Relaxed structures: R-3c ScBO3(10-11) on R-3c Al2O3(01-12)

2 cells of ScBO3(10-11) on 2 of Al2O3(01-12), with [1-210] along [2-1-10]; the film is strained by −0.3% and −2.9% in the plane and +1.1% along its normal. The learned potential PET-MAD placed the film on the substrate, for up to three pairs of terminations. DFT then relaxed up to 6 Å on each side of the interface, with the rest of the substrate held and the rest of the film rigid, and the same atoms of each slab alone.

The interface (40 Al, 20 B, 120 O and 20 Sc atoms), relaxed in r2SCAN+rVV10:
200
Lattice="4.7491 0 0 0 10.229 0 0 0 51.2" pbc="T T F"
O 3.141 1.017 6.855
O 3.983 3.575 6.856
O 3.141 6.132 6.855
O 3.983 8.689 6.856
Al 4.614 0.123 7.263
Al 2.51 2.68 7.263
Al 4.614 5.237 7.263
Al 2.51 7.795 7.263
O 0.93 1.597 7.769
O 1.445 4.154 7.769
O 0.93 6.712 7.769
O 1.445 9.268 7.769
Al 2.357 0.474 8.544
Al 0.019 3.032 8.545
Al 2.357 5.589 8.544
Al 0.019 8.146 8.545
O 3.11 2.291 8.994
O 4.014 4.849 8.995
O 3.11 7.406 8.994
O 4.014 9.964 8.995
O 1.638 0.562 10.27
O 0.736 3.118 10.271
O 1.638 5.676 10.27
O 0.736 8.232 10.271
Al 2.376 2.348 10.656
Al 4.748 4.905 10.657
Al 2.376 7.463 10.656
Al 4.748 10.02 10.657
O 3.829 1.233 11.364
O 3.295 3.791 11.364
O 3.829 6.348 11.364
O 3.295 8.905 11.364
Al 2.375 0.119 12.072
Al 0 2.676 12.072
Al 2.375 5.233 12.072
Al 0 7.79 12.072
O 1.647 1.909 12.428
O 0.727 4.466 12.428
O 1.647 7.023 12.428
O 0.727 9.58 12.428
O 3.102 0.206 13.773
O 4.022 2.763 13.773
O 3.102 5.32 13.773
O 4.022 7.878 13.773
Al 2.375 1.996 14.128
Al 0 4.553 14.128
Al 2.375 7.11 14.128
Al 0 9.668 14.128
O 0.92 0.881 14.836
O 1.454 3.438 14.836
O 0.92 5.995 14.836
O 1.454 8.553 14.836
Al 0 2.323 15.544
Al 2.375 4.881 15.544
Al 0 7.438 15.544
Al 2.375 9.995 15.544
O 3.102 1.556 15.899
O 4.022 4.114 15.899
O 3.102 6.671 15.899
O 4.022 9.228 15.899
O 0.727 2.411 17.245
O 1.647 4.968 17.245
O 0.727 7.525 17.245
O 1.647 10.082 17.245
Al 2.375 1.643 17.6
Al 0 4.201 17.6
Al 2.375 6.758 17.6
Al 0 9.315 17.6
O 3.828 0.527 18.291
O 3.29 3.087 18.294
O 3.833 5.642 18.299
O 3.3 8.198 18.303
Al 4.747 1.963 18.998
Al 2.368 4.535 19.003
Al 0.009 7.079 19.027
Al 2.38 9.637 19.009
O 1.636 1.199 19.387
O 0.721 3.764 19.383
O 1.656 6.316 19.404
O 0.742 8.872 19.398
O 4.002 2.033 20.667
O 3.066 4.584 20.683
O 4.061 7.13 20.709
O 3.117 9.723 20.679
Al 2.365 1.264 21.1
Al 4.715 3.873 21.061
Al 2.426 6.385 21.132
Al 0.028 8.942 21.112
O 1.411 2.683 21.83
O 0.959 0.159 21.881
O 0.926 5.267 21.905
O 1.52 7.826 21.908
Al 4.655 1.621 22.375
Al 2.527 9.321 22.45
Al 2.337 4.144 22.454
Al 4.738 6.842 22.579
O 3.979 3.34 22.742
O 3.238 5.788 22.845
O 4.043 8.499 22.761
O 3.162 0.788 22.853
O 1.985 4.031 24.29
Sc 4.234 4.608 24.354
O 0.341 6.601 24.442
O 0.256 2.751 25.121
O 2.976 7.734 25.079
B 1.589 3.081 25.228
B 4.26 7.445 25.283
O 0.945 0.19 26.087
O 3.433 5.241 26.142
O 2.391 2.642 26.243
Sc 1.816 6.579 26.151
Sc 4.101 1.311 26.312
O 0.163 7.749 26.45
O 0.785 4.878 27.106
O 3.045 9.991 27.138
B 4.167 4.914 27.242
B 1.66 10.046 27.163
O 2.455 7.228 28.047
O 0.073 2.156 28.053
Sc 1.785 3.394 28.191
Sc 4.114 8.523 28.196
O 3.512 4.581 28.399
O 1.048 9.748 28.385
O 2.768 1.834 29.177
B 4.142 1.848 29.214
O 0.386 6.942 29.2
B 1.759 6.95 29.202
O 1.072 4.162 30.053
O 3.446 9.277 30.053
Sc 1.758 0.299 30.209
Sc 4.133 5.413 30.209
O 0.07 1.551 30.366
O 2.444 6.665 30.366
B 1.752 3.874 31.215
O 3.128 3.873 31.215
O 0.753 8.987 31.215
B 4.127 8.989 31.215
O 2.446 1.078 32.067
O 0.071 6.192 32.067
Sc 4.131 2.333 32.223
Sc 1.757 7.448 32.223
O 1.072 3.583 32.378
O 3.447 8.698 32.378
O 0.388 0.794 33.23
B 1.764 0.792 33.23
O 2.763 5.908 33.23
B 4.138 5.907 33.23
O 3.446 3.116 34.079
O 1.072 8.231 34.079
Sc 1.758 4.367 34.236
Sc 4.133 9.482 34.236
O 2.444 0.505 34.393
O 0.07 5.619 34.393
O 0.753 2.827 35.242
B 4.127 2.828 35.242
B 1.752 7.942 35.242
O 3.128 7.941 35.242
O 0.071 0.032 36.094
O 2.446 5.146 36.094
Sc 1.757 1.287 36.249
Sc 4.131 6.402 36.249
O 3.447 2.537 36.405
O 1.072 7.652 36.405
O 0.388 4.862 37.257
B 1.764 4.861 37.256
O 2.763 9.977 37.257
B 4.138 9.975 37.256
O 1.072 2.07 38.106
O 3.446 7.185 38.106
Sc 4.133 3.321 38.262
Sc 1.758 8.436 38.262
O 2.444 4.573 38.419
O 0.07 9.688 38.419
B 4.132 6.888 39.249
B 1.756 1.782 39.271
O 3.131 1.791 39.284
O 0.753 6.902 39.294
O 0.031 4.183 40.002
O 2.451 9.227 40.099
Sc 4.141 0.223 40.312
Sc 1.743 5.342 40.294
O 1.073 1.499 40.435
O 3.444 6.579 40.41
B 4.15 3.853 41.165
O 2.795 3.864 41.331
B 1.836 8.919 41.316
O 0.453 8.961 41.357
O 3.466 1.02 42.118
Sc 4.109 7.41 42.145
O 0.207 3.602 42.238
O 1.121 6.159 42.243
Sc 1.778 2.167 42.327
O 2.563 8.569 42.389
B 4.046 1.52 43.279
B 1.821 5.718 43.352
O 3.204 5.934 43.428
O 0.571 1.302 43.613
O 3.234 2.458 43.944
Sc 4.185 4.246 43.958
O 1.248 4.983 44.347

The strained slab of R-3c ScBO3(10-11) alone (20 B, 60 O and 20 Sc atoms), relaxed in r2SCAN+rVV10:
100
Lattice="4.7491 0 0 0 10.229 0 0 0 33.6" pbc="T T F"
O 2.275 3.781 6.701
Sc 4.106 4.496 7.06
O 0.296 6.289 7.107
O 2.955 7.454 7.434
O 0.321 2.816 7.62
B 1.707 3.038 7.696
B 4.229 7.23 7.769
O 0.965 0.186 8.648
Sc 1.745 6.565 8.704
O 2.403 2.589 8.803
O 3.325 5.139 8.786
Sc 4.163 1.335 8.884
O 0.067 7.727 8.929
O 0.733 4.875 9.704
O 3.076 10.012 9.679
B 1.691 10.056 9.721
B 4.124 4.887 9.863
O 0.08 2.164 10.624
O 2.453 7.241 10.6
Sc 1.783 3.395 10.745
Sc 4.132 8.518 10.727
O 1.076 9.743 10.937
O 3.493 4.561 11.027
O 2.773 1.839 11.743
B 4.144 1.855 11.787
O 0.394 6.951 11.755
B 1.77 6.961 11.765
O 1.082 4.168 12.617
O 3.457 9.283 12.617
Sc 1.769 0.304 12.774
Sc 4.143 5.419 12.774
O 0.08 1.556 12.931
O 2.455 6.671 12.931
B 1.763 3.88 13.78
O 3.138 3.878 13.78
O 0.764 8.993 13.78
B 4.137 8.994 13.78
O 2.457 1.083 14.632
O 0.082 6.198 14.632
Sc 4.142 2.339 14.787
Sc 1.767 7.454 14.787
O 1.083 3.589 14.943
O 3.457 8.703 14.943
O 0.399 0.799 15.795
B 1.774 0.798 15.794
O 2.773 5.914 15.795
B 4.149 5.912 15.794
O 3.457 3.122 16.644
O 1.082 8.236 16.644
Sc 1.769 4.373 16.8
Sc 4.143 9.487 16.8
O 2.455 0.51 16.957
O 0.08 5.625 16.957
O 0.764 2.832 17.807
B 4.137 2.833 17.807
B 1.763 7.948 17.807
O 3.138 7.947 17.807
O 0.082 0.037 18.658
O 2.457 5.152 18.658
Sc 1.767 1.293 18.814
Sc 4.142 6.407 18.814
O 3.457 2.543 18.969
O 1.083 7.657 18.969
O 0.399 4.868 19.822
B 1.774 4.866 19.821
O 2.773 9.982 19.822
B 4.149 9.981 19.821
O 1.082 2.076 20.671
O 3.457 7.19 20.671
Sc 4.143 3.327 20.827
Sc 1.769 8.441 20.827
O 2.455 4.579 20.984
O 0.08 9.693 20.984
B 1.766 1.788 21.836
O 3.141 1.797 21.849
B 4.143 6.894 21.814
O 0.763 6.908 21.859
O 0.041 4.188 22.567
O 2.462 9.233 22.663
Sc 4.151 0.229 22.877
Sc 1.754 5.348 22.858
O 1.083 1.504 22.999
O 3.455 6.585 22.975
B 4.161 3.858 23.73
O 2.805 3.869 23.896
B 1.847 8.925 23.881
O 0.463 8.966 23.922
O 3.477 1.025 24.683
Sc 4.12 7.415 24.709
O 0.217 3.608 24.803
O 1.132 6.164 24.807
Sc 1.788 2.173 24.891
O 2.573 8.574 24.954
B 4.057 1.526 25.843
B 1.831 5.724 25.916
O 3.214 5.94 25.993
O 0.581 1.307 26.177
O 3.244 2.463 26.509
Sc 4.195 4.252 26.523
O 1.259 4.989 26.912
